Relaxed structures: Fm-3m Ca(100) on P63/mmc MgMoN2(10-10)

6 cells of Ca(100) on 3 of MgMoN2(10-10), with [03-1] along [1-210]; the film is strained by +2.3% and −3.3% in the plane and +0.5% along its normal. The learned potential PET-MAD placed the film on the substrate, for up to three pairs of terminations. DFT then relaxed up to 6 Å on each side of the interface, with the rest of the substrate held and the rest of the film rigid, and the same atoms of each slab alone.

The interface (Ca30Mg54Mo54N108), relaxed in r2SCAN+rVV10:
246
Lattice="-8.7189 0 0 -2.9063 -10.5045 0 0 0 50.4" pbc="T T F"
Mo -8.723 -2.627 7.509
Mo -5.816 -2.627 7.509
Mo -2.91 -2.627 7.509
N -7.267 -3.933 8.133
N -4.361 -3.933 8.133
N -1.455 -3.933 8.133
N -7.267 -1.322 8.136
N -4.36 -1.322 8.136
N -1.454 -1.322 8.136
Mg -8.719 -10.447 8.961
Mg -5.813 -10.447 8.961
Mg -2.906 -10.447 8.961
Mg -8.72 -5.308 8.962
Mg -5.813 -5.308 8.962
Mg -2.907 -5.308 8.962
N -10.173 -9.179 9.807
N -7.267 -9.179 9.807
N -4.36 -9.179 9.807
N -10.173 -6.579 9.806
N -7.267 -6.579 9.806
N -4.361 -6.579 9.806
Mo -7.266 -2.627 9.859
Mo -4.359 -2.627 9.859
Mo -1.453 -2.627 9.859
Mo -8.716 -7.879 10.576
Mo -5.809 -7.879 10.576
Mo -2.903 -7.879 10.576
N -8.72 -3.909 10.672
N -5.813 -3.909 10.672
N -2.907 -3.909 10.672
N -8.719 -1.344 10.671
N -5.813 -1.344 10.671
N -2.906 -1.344 10.671
Mg -10.171 -10.48 11.475
Mg -7.265 -10.48 11.475
Mg -4.358 -10.48 11.475
Mg -10.172 -5.276 11.476
Mg -7.266 -5.276 11.476
Mg -4.36 -5.276 11.476
N -8.717 -9.145 12.323
N -5.811 -9.145 12.323
N -2.905 -9.145 12.323
N -8.718 -6.611 12.321
N -5.812 -6.611 12.321
N -2.906 -6.611 12.321
Mo -8.718 -2.627 12.332
Mo -5.812 -2.627 12.332
Mo -2.906 -2.627 12.332
Mo -10.172 -7.878 13.15
Mo -7.266 -7.878 13.15
Mo -4.359 -7.878 13.15
N -7.266 -3.918 13.15
N -4.359 -3.918 13.15
N -1.453 -3.918 13.15
N -7.266 -1.334 13.15
N -4.359 -1.334 13.15
N -1.453 -1.334 13.15
Mg -8.719 -5.252 13.989
Mg -5.813 -5.252 13.989
Mg -2.906 -5.252 13.989
Mg -5.813 0 13.989
Mg -2.906 0 13.989
Mg 0 0 13.989
N -10.172 -9.171 14.828
N -7.266 -9.171 14.828
N -4.359 -9.171 14.828
N -10.172 -6.586 14.828
N -7.266 -6.586 14.828
N -4.359 -6.586 14.828
Mo -7.266 -2.626 14.828
Mo -4.359 -2.626 14.828
Mo -1.453 -2.626 14.828
Mo -8.719 -7.878 15.668
Mo -5.813 -7.878 15.668
Mo -2.906 -7.878 15.668
N -8.719 -3.918 15.668
N -5.813 -3.918 15.668
N -2.906 -3.918 15.668
N -8.719 -1.334 15.668
N -5.813 -1.334 15.668
N -2.906 -1.334 15.668
Mg -7.266 -5.252 16.506
Mg -4.359 -5.252 16.506
Mg -1.453 -5.252 16.506
Mg -7.266 0 16.506
Mg -4.359 0 16.506
Mg -1.453 0 16.506
N -8.719 -9.171 17.345
N -5.813 -9.171 17.345
N -2.906 -9.171 17.345
N -8.719 -6.586 17.345
N -5.813 -6.586 17.345
N -2.906 -6.586 17.345
Mo -8.719 -2.626 17.345
Mo -5.813 -2.626 17.345
Mo -2.906 -2.626 17.345
Mo -10.172 -7.878 18.184
Mo -7.266 -7.878 18.184
Mo -4.359 -7.878 18.184
N -7.266 -3.918 18.184
N -4.359 -3.918 18.184
N -1.453 -3.918 18.184
N -7.266 -1.334 18.184
N -4.359 -1.334 18.184
N -1.453 -1.334 18.184
Mg -8.719 -5.252 19.023
Mg -5.813 -5.252 19.023
Mg -2.906 -5.252 19.023
Mg -5.813 0 19.023
Mg -2.906 0 19.023
Mg 0 0 19.023
N -10.172 -9.171 19.862
N -7.266 -9.171 19.862
N -4.359 -9.171 19.862
N -10.172 -6.586 19.862
N -7.266 -6.586 19.862
N -4.359 -6.586 19.862
Mo -7.266 -2.626 19.862
Mo -4.359 -2.626 19.862
Mo -1.453 -2.626 19.862
Mo -8.719 -7.878 20.701
Mo -5.813 -7.878 20.701
Mo -2.906 -7.878 20.701
N -8.719 -3.918 20.701
N -5.813 -3.918 20.701
N -2.906 -3.918 20.701
N -8.719 -1.334 20.701
N -5.813 -1.334 20.701
N -2.906 -1.334 20.701
Mg -7.266 -5.252 21.54
Mg -4.359 -5.252 21.54
Mg -1.453 -5.252 21.54
Mg -7.266 0 21.54
Mg -4.359 0 21.54
Mg -1.453 0 21.54
N -8.719 -9.171 22.379
N -5.813 -9.171 22.379
N -2.906 -9.171 22.379
N -8.719 -6.586 22.379
N -5.813 -6.586 22.379
N -2.906 -6.586 22.379
Mo -8.719 -2.626 22.379
Mo -5.813 -2.626 22.379
Mo -2.906 -2.626 22.379
Mo -10.172 -7.878 23.218
Mo -7.266 -7.878 23.218
Mo -4.359 -7.878 23.218
N -7.266 -3.918 23.218
N -4.359 -3.918 23.218
N -1.453 -3.918 23.218
N -7.266 -1.334 23.218
N -4.359 -1.334 23.218
N -1.453 -1.334 23.218
Mg -8.719 -5.252 24.057
Mg -5.813 -5.252 24.057
Mg -2.906 -5.252 24.057
Mg -5.813 0 24.057
Mg -2.906 0 24.057
Mg 0 0 24.057
N -10.173 -9.168 24.893
N -7.265 -9.168 24.892
N -4.358 -9.167 24.892
N -10.17 -6.588 24.894
N -7.267 -6.59 24.892
N -4.359 -6.589 24.892
Mo -7.266 -2.626 24.902
Mo -4.358 -2.626 24.893
Mo -1.452 -2.626 24.909
Mo -8.719 -7.88 25.728
Mo -5.812 -7.879 25.726
Mo -2.906 -7.876 25.726
N -5.811 -3.909 25.723
N -2.905 -3.904 25.741
N -5.811 -1.345 25.723
N -2.906 -1.348 25.739
N -8.72 -3.9 25.76
N -8.718 -1.351 25.762
Mg -7.264 -5.232 26.559
Mg -4.358 -5.234 26.565
Mg -1.456 -5.229 26.573
Mg -7.257 -0.022 26.571
Mg -4.359 -0.016 26.565
Mg -1.459 -0.022 26.562
N -8.721 -9.164 27.394
N -5.8 -9.154 27.392
N -2.914 -9.154 27.384
N -8.715 -6.603 27.393
N -5.822 -6.602 27.385
N -2.899 -6.59 27.392
Mo -5.79 -2.626 27.42
Mo -8.713 -2.628 27.488
Mo -2.924 -2.625 27.455
Mo -10.175 -7.884 28.24
Mo -7.266 -7.893 28.245
Mo -4.354 -7.858 28.238
N -7.238 -3.928 28.295
N -4.375 -3.93 28.28
N -1.474 -3.923 28.325
N -7.231 -1.33 28.307
N -4.364 -1.325 28.266
N -1.479 -1.331 28.317
Mg -8.693 -10.467 29.028
Mg -5.798 -10.458 29.007
Mg -2.932 -10.481 28.967
Mg -8.711 -5.281 28.987
Mg -5.829 -5.318 28.986
Mg -2.903 -5.29 29.024
N -10.264 -9.212 29.935
N -7.204 -9.236 29.947
N -4.375 -6.498 29.945
N -4.316 -9.126 29.986
N -10.101 -6.588 29.982
N -7.314 -6.609 29.995
Ca -6.72 -2.647 30.256
Ca -1.733 -2.636 30.361
Mo -8.744 -8.065 30.701
Mo -5.788 -7.83 30.726
Mo -2.904 -7.763 30.731
Ca -11.067 -10.356 31.864
Ca -8.581 -5.637 31.94
Ca -4.541 -5.107 31.87
Ca -6.96 -10.33 32.009
Ca -9.335 -8.69 34.227
Ca -5.906 -7.333 34.163
Ca -7.927 -3.285 34.346
Ca -4.487 -2.133 34.544
Ca -2.448 -5.479 34.652
Ca -1.303 -0.116 34.745
Ca -6.695 -9.78 37.265
Ca -3.304 -8.03 37.265
Ca -8.632 -6.279 37.265
Ca -5.242 -4.528 37.265
Ca -1.851 -2.777 37.265
Ca -7.179 -1.027 37.265
Ca -9.359 -8.909 40.042
Ca -5.968 -7.158 40.042
Ca -2.577 -5.407 40.042
Ca -7.906 -3.657 40.042
Ca -4.515 -1.906 40.042
Ca -1.124 -0.155 40.042
Ca -6.692 -9.79 42.743
Ca -3.301 -8.039 42.743
Ca -8.629 -6.288 42.743
Ca -5.239 -4.537 42.743
Ca -1.848 -2.786 42.743
Ca -7.176 -1.036 42.743

The strained slab of Fm-3m Ca(100) alone (Ca30), relaxed in r2SCAN+rVV10:
30
Lattice="-8.7189 0 0 -2.9063 -10.5045 0 0 0 24" pbc="T T F"
Ca -6.567 -9.914 6.522
Ca -3.176 -8.164 6.522
Ca -8.504 -6.413 6.522
Ca -5.113 -4.662 6.522
Ca -1.723 -2.912 6.522
Ca -7.051 -1.161 6.522
Ca -9.234 -9.034 9.224
Ca -5.843 -7.283 9.224
Ca -2.452 -5.533 9.224
Ca -7.78 -3.782 9.224
Ca -4.39 -2.031 9.224
Ca -0.999 -0.28 9.224
Ca -6.57 -9.905 11.999
Ca -3.179 -8.154 11.999
Ca -8.507 -6.404 11.999
Ca -5.117 -4.653 11.999
Ca -1.726 -2.902 11.999
Ca -7.054 -1.151 11.999
Ca -9.234 -9.034 14.776
Ca -5.843 -7.283 14.776
Ca -2.453 -5.532 14.776
Ca -7.781 -3.781 14.776
Ca -4.39 -2.031 14.776
Ca -0.999 -0.28 14.776
Ca -6.567 -9.914 17.478
Ca -3.176 -8.163 17.478
Ca -8.504 -6.413 17.478
Ca -5.114 -4.662 17.478
Ca -1.723 -2.911 17.478
Ca -7.051 -1.161 17.478
